Relaxed structures: amorphous Co68B16Zr16

A learned potential made each cell by melting and quenching, and DFT then relaxed it at 0 K.

A cell of the glass, with its volume free (16 B, 68 Co and 16 Zr atoms), relaxed in r2SCAN:
100
Lattice="10.5568 0 0 0 10.5568 0 0 0 10.5568" pbc="T T T"
Co 8.033 9.912 0.027
Co 9.994 4.747 0.094
Co 0.678 2.535 0.319
Co 1.758 5.329 0.35
Co 0.731 7.38 0.322
Co 5.742 3.164 0.665
Co 3.024 7.915 0.663
B 4.366 9.54 0.659
Co 6.85 6.618 1.081
B 7.961 8.248 1.106
Zr 1.797 10.479 1.071
Co 9.969 9.091 1.379
Co 9.707 0.84 1.506
Co 4.488 0.95 1.49
B 9.663 2.875 1.475
Zr 2.913 3.241 1.628
Co 6.071 9.412 1.709
Zr 7.121 1.473 1.902
Co 9.48 6.822 1.909
Zr 8.063 4.605 1.983
Co 5.272 4.884 1.987
B 8.091 9.776 2.016
B 0.889 6.2 2.082
Co 4.905 7.318 2.071
Co 0.436 4.258 2.209
Co 2.943 5.92 2.378
Co 3.766 9.526 2.55
Co 1.32 8.047 2.645
Co 0.852 1.961 2.841
B 3.201 7.788 3.123
Co 7.599 8.091 3.079
Co 4.735 2.625 3.318
Co 9.06 2.626 3.34
Co 2.962 0.995 3.442
B 7.003 9.988 3.464
Co 0.6 10.306 3.549
Co 8.889 0.003 3.647
B 4.238 4.765 3.595
Co 6.39 6.04 3.614
B 8.43 6.419 3.674
Co 10.468 5.762 3.879
Co 5.395 0.439 3.962
Co 6.543 3.686 4.012
B 10.145 1.425 4.539
Co 0.339 3.575 4.506
Co 2.469 9.282 4.515
Zr 9.824 8.164 4.576
Zr 5.131 8.416 4.688
Zr 2.248 6.463 4.911
Zr 2.811 3.346 5
Zr 7.652 1.637 5.241
Co 1.4 1.062 5.42
Co 7.386 7.153 5.369
Co 7.317 9.535 5.436
Zr 8.579 4.809 5.482
Co 3.74 0.505 5.664
Co 5.138 2.422 5.872
Zr 5.317 5.275 5.884
Co 9.622 10.536 6.008
B 5.804 0.365 6.242
Co 0.953 9.267 6.239
Co 10.013 2.584 6.326
Co 0.529 4.766 6.566
Co 0.802 7.118 7.046
B 6.551 7.924 7.041
Co 3.012 8.132 6.987
Co 8.997 8.097 7.067
Co 6.92 3.719 7.219
B 6.456 1.73 7.288
Co 5.06 9.298 7.294
Co 2.579 2.308 7.382
Co 2.726 5.319 7.431
B 9.571 6.2 7.411
Co 2.533 10.425 7.445
Co 0.367 0.904 7.631
Co 7.407 6.229 7.621
Co 4.775 6.798 7.783
Co 4.484 3.667 7.931
Co 4.648 1.038 7.96
Co 8.523 1.977 8.014
Zr 7.663 10.117 7.971
Co 9.004 4.44 8.272
B 5.928 5.131 8.323
Co 0.216 3.039 8.641
Co 0.593 5.633 8.821
Zr 0.556 9.094 8.917
Co 2.529 7.099 9.063
Co 6.354 2.427 9.171
Co 2.314 3.797 9.28
Co 1.918 1.195 9.372
Co 3.545 9.76 9.398
Zr 8.874 7.047 9.702
Zr 5.875 8.116 9.718
Co 9.924 0.766 9.75
Co 7.198 4.895 9.841
B 7.752 1.151 9.897
Co 3.983 2.17 9.924
Co 5.684 0.3 10.115
Zr 4.362 5.408 10.248
Co 8.59 2.903 10.291

A cell of the glass, with its volume free (16 B, 68 Co and 16 Zr atoms), relaxed in r2SCAN:
100
Lattice="10.5236 0 0 0 10.5236 0 0 0 10.5236" pbc="T T T"
Co 7.268 1.51 0.032
B 8.617 10.503 0.17
Co 4.79 1.153 0.541
B 6.878 4.825 0.509
Co 0.072 10.386 0.592
Zr 6.784 7.47 0.656
Co 10.476 4.79 0.756
Co 2.245 5.007 0.772
Co 2.159 8.775 0.79
B 0.116 8.427 1.029
Co 2.502 0.722 1.118
B 8.531 5.182 1.064
Co 5.056 5.336 1.205
Co 9.293 6.984 1.266
B 2.678 6.903 1.367
Zr 0.611 2.393 1.506
Co 8.85 1.268 1.868
Co 6.523 3.099 1.939
Co 4.356 7.757 1.891
Co 8.826 9.257 1.863
Zr 3.646 3.197 1.957
Zr 6.62 10.518 2.023
Co 0.911 6.821 2.15
Co 8.874 3.582 2.481
B 9.782 5.496 2.547
Co 7.361 5.592 2.557
B 5.583 6.504 2.786
Zr 3.798 9.995 2.861
Co 3.162 5.774 2.966
B 2.51 7.87 2.98
Zr 0.708 9.876 3.048
Co 0.936 4.368 3.282
Co 6.593 8.186 3.289
Co 2.21 1.694 3.559
Co 5.002 1.749 3.583
Co 5.233 4.644 3.636
B 7.293 3.976 3.819
Zr 8.97 7.584 3.851
Co 7.369 1.864 3.993
Co 8.446 10.193 4.052
Co 9.113 5.011 4.4
Zr 9.934 2.083 4.452
Co 5.958 10.198 4.632
B 5.937 3.155 4.712
B 1.681 3.23 4.836
Co 6.916 6.071 4.83
Zr 1.143 6.669 4.787
Zr 4.405 7.339 4.766
Co 2.296 9.024 4.999
Co 3.672 2.799 5.241
Co 2.857 4.913 5.213
Co 3.741 0.398 5.275
Co 7.157 8.368 5.659
Co 1.578 1.315 5.788
Co 0.159 4.231 5.952
Co 5.221 4.671 6.027
Co 5.622 1.822 6.186
Zr 10.308 9.81 6.188
Zr 7.771 3.686 6.254
Zr 7.616 0.418 6.51
B 2.802 7.866 6.641
Zr 9.191 6.449 7.006
Co 6.297 6.556 6.995
B 3.524 4.421 7.122
Co 2.326 9.931 7.128
Co 9.864 2.124 7.201
Co 1.862 3.293 7.157
Co 0.898 7.865 7.23
Zr 4.885 9.471 7.176
Co 3.522 1.534 7.397
Co 1.721 5.67 7.387
Co 4.009 6.411 7.376
Co 7.736 8.504 7.94
Co 5.141 3.394 7.974
Co 1.169 1.207 8.148
B 9.804 8.545 8.243
Co 7.652 2.247 8.426
Co 9.766 4.126 8.437
Co 7.316 4.604 8.544
Co 9.157 10.508 8.573
B 7.199 6.694 8.739
Co 2.923 8.215 8.718
Co 5.458 1.184 8.789
Co 5.541 7.867 8.958
Co 0.895 9.516 9.1
Co 3.219 4.684 9.155
Co 5.445 5.53 9.314
Co 3.089 0.036 9.361
Co 1.139 3.45 9.556
Co 6.8 9.935 9.619
Co 3.196 2.368 9.683
Co 8.717 6.002 9.726
Zr 0.779 6.744 9.693
Co 9.797 1.809 9.761
B 1.334 1.037 10.076
Co 9.132 8.601 10.077
Co 5.726 3.31 10.217
Co 3.78 6.821 10.225
Co 8.422 3.542 10.448
Co 4.618 9.331 10.503

A cell of the glass, with its volume free (16 B, 68 Co and 16 Zr atoms), relaxed in r2SCAN:
100
Lattice="10.5281 0 0 0 10.5281 0 0 0 10.5281" pbc="T T T"
Co 0.309 0.801 0.039
Zr 4.173 5.758 0.254
Co 6.984 0.239 0.434
Co 0.703 2.998 0.406
Co 4.16 0.045 0.551
B 8.828 7.288 0.582
B 6.534 4.819 0.694
Co 1.393 5.379 0.654
Co 1.847 9.694 0.683
B 8.969 0.303 0.799
Co 3.004 3.45 0.936
Co 5.768 8.715 1.071
Co 6.983 6.759 1.273
Co 7.318 2.939 1.424
Zr 9.378 4.882 1.354
Co 0.166 7.527 1.431
Co 3.556 8.394 1.498
B 3.955 1.769 1.636
Co 8.305 8.933 1.633
Co 1.994 1.259 1.685
B 2.169 6.95 1.774
Co 9.851 2.128 2.136
Co 5.099 3.668 2.119
Co 10.39 10.174 2.166
Co 5.786 1.36 2.379
B 6.56 9.97 2.474
Co 1.15 3.628 2.595
Co 2.945 5.123 2.613
Co 8.164 0.656 2.685
Co 4.64 6.875 2.79
Co 1.687 8.941 2.987
Co 8.793 6.904 3.082
B 10.176 8.392 3.101
Co 3.272 2.689 3.315
Zr 6.711 5.206 3.324
Co 6.555 8.117 3.393
Zr 4.108 10.187 3.491
Co 7.573 2.787 3.579
Zr 0.83 6.265 3.795
Co 9.893 3.942 4.031
Co 8.586 9.184 3.99
Zr 1.035 1.215 4.072
B 9.261 2.062 4.238
Co 2.996 7.597 4.3
Co 6.591 0.101 4.519
Co 4.143 4.875 4.452
B 7.719 6.982 4.829
Zr 5.291 2.476 4.909
Co 1.912 3.91 4.942
Co 0.254 9.236 4.865
Co 8.989 0.445 5.362
Co 8.304 4.991 5.396
Zr 5.266 6.957 5.533
Co 2.413 9.82 5.486
Co 9.548 7.267 5.576
Co 7.79 2.481 5.792
Co 7.364 8.687 5.837
B 5.563 9.455 5.814
Co 2.81 1.868 5.963
Co 10.258 2.61 6.107
Co 2.725 6.174 6.169
Co 6.159 4.601 6.389
Co 4.356 0.308 6.468
Co 0.691 0.485 6.562
Zr 0.215 5.177 6.636
Co 1.217 7.842 6.62
Co 3.73 4.22 6.659
Co 3.65 8.526 6.876
B 9.278 1.161 7.235
Zr 7.593 6.595 7.444
Zr 9.456 9.195 7.369
Zr 6.898 0.437 7.456
Co 5.45 2.583 7.528
Co 1.791 3.096 7.676
Co 5.764 8.641 7.794
B 3.611 1.952 8.025
Zr 8.236 3.386 8.037
Co 4.436 6.302 8.014
B 2.569 7.519 8.258
Co 2.094 5.601 8.55
Zr 1.986 10.07 8.511
Co 0.108 1.9 8.569
Co 4.58 0.291 8.781
Co 3.779 3.849 8.916
Co 6.085 4.736 8.948
Co 8.846 0.459 9.215
Co 10.449 4.316 9.216
Zr 10.413 6.894 9.227
Co 4.05 8.449 9.518
Co 6.043 7.112 9.594
B 1.975 3.962 9.705
Co 7.792 8.644 9.72
B 5.873 9.488 9.685
Co 8.113 5.864 9.847
Co 2.618 1.754 9.852
Zr 5.506 2.447 10.166
B 7.605 3.968 10.207
Co 2.042 7.574 10.298
Co 10.01 9.168 10.317
Co 8.922 2.411 10.44

A cell of the glass, with its volume free (16 B, 68 Co and 16 Zr atoms), relaxed in r2SCAN:
100
Lattice="10.5434 0 0 0 10.5434 0 0 0 10.5434" pbc="T T T"
Co 5.988 1.327 0.165
Co 3.747 6.691 0.247
Zr 0.431 9.676 0.389
Co 10.381 3.991 0.504
Co 1.599 5.445 0.524
Co 10.095 7.299 0.654
Co 6.318 9.684 0.778
Co 8.5 0.236 0.894
Zr 8.09 5.419 0.88
Co 6.103 3.525 0.983
Co 3.908 4.487 1.107
B 8.184 8.315 1.061
Co 0.349 1.703 1.183
Co 8.381 2.458 1.169
B 4.429 8.368 1.314
Co 6.259 7.305 1.359
Zr 3.635 0.254 1.462
Co 2.022 7.787 1.662
B 5.682 5.383 1.778
B 4.511 2.576 1.868
B 2.619 5.641 2.169
Co 4.202 6.655 2.633
Zr 2.107 3.106 2.681
Co 9.641 3.522 2.673
Co 7.838 9.562 2.731
Zr 6.512 1.332 2.81
Zr 0.264 5.919 2.839
Co 8.467 7.293 2.801
B 3.469 8.588 2.89
Co 10.45 8.707 2.9
Co 7.31 3.87 3.129
Co 5.459 9.035 3.058
Co 1.565 10.33 3.066
Co 4.96 4.062 3.293
Zr 9.802 0.954 3.372
Co 6.515 6.167 3.527
Co 4.067 1.724 3.916
Co 2.592 5.265 4.122
Co 1.981 7.692 4.16
Co 8.892 5.158 4.342
Co 3.449 9.951 4.325
B 9.034 9.366 4.424
Co 0.324 3.505 4.593
Co 7.133 8.625 4.72
Co 8.481 2.778 4.835
Co 1.798 1.41 4.853
B 7.891 6.777 4.935
Co 9.737 7.516 4.862
Zr 4.507 7.228 5.136
Co 6.118 2.432 5.273
Co 4.188 4.076 5.473
Co 8.354 0.452 5.601
Co 0.644 5.675 5.557
Zr 5.588 0.04 5.678
Zr 0.736 9.635 5.665
Zr 6.732 4.741 5.845
B 3.029 0.335 6.119
B 2.785 5.53 6.093
B 6.716 7.165 6.138
Co 1.957 3.568 6.215
Co 10.308 1.781 6.253
Co 3.803 2.062 6.497
Co 3.349 9.014 6.515
Co 9.73 3.981 6.64
Co 8.748 6.128 6.745
B 10.5 7.334 6.66
Co 1.927 7.252 6.845
Zr 8.406 8.678 6.948
Co 8.001 2.38 7.219
Co 5.672 8.711 7.255
Co 1.698 1.222 7.39
Co 4.449 5.381 7.409
B 2.3 5.495 7.794
Co 10.057 10.438 7.897
Co 0.287 5.812 7.962
Co 6.415 6.727 8.076
Zr 5.365 2.996 8.214
Co 3.818 7.433 8.336
Co 1.214 3.642 8.362
Co 1.787 9.382 8.356
B 2.933 2.402 8.531
Co 7.293 4.676 8.451
Zr 4.119 0.069 8.562
Co 10.456 8.117 8.558
Zr 7.199 0.193 8.711
Co 9.39 4.283 8.924
Co 8.678 6.648 9.109
Zr 9.96 1.825 9.341
Co 3.306 4.694 9.34
Co 1.76 7.042 9.465
Co 7.542 2.787 9.67
Co 5.378 8.32 9.747
Co 1.964 0.906 9.753
Co 8.654 9.01 9.762
B 10.371 5.822 9.932
Co 5.674 5.597 10.01
B 7.237 7.56 10.157
Co 3.043 8.936 10.262
Co 4.012 2.391 10.369
Co 1.895 3.102 10.528
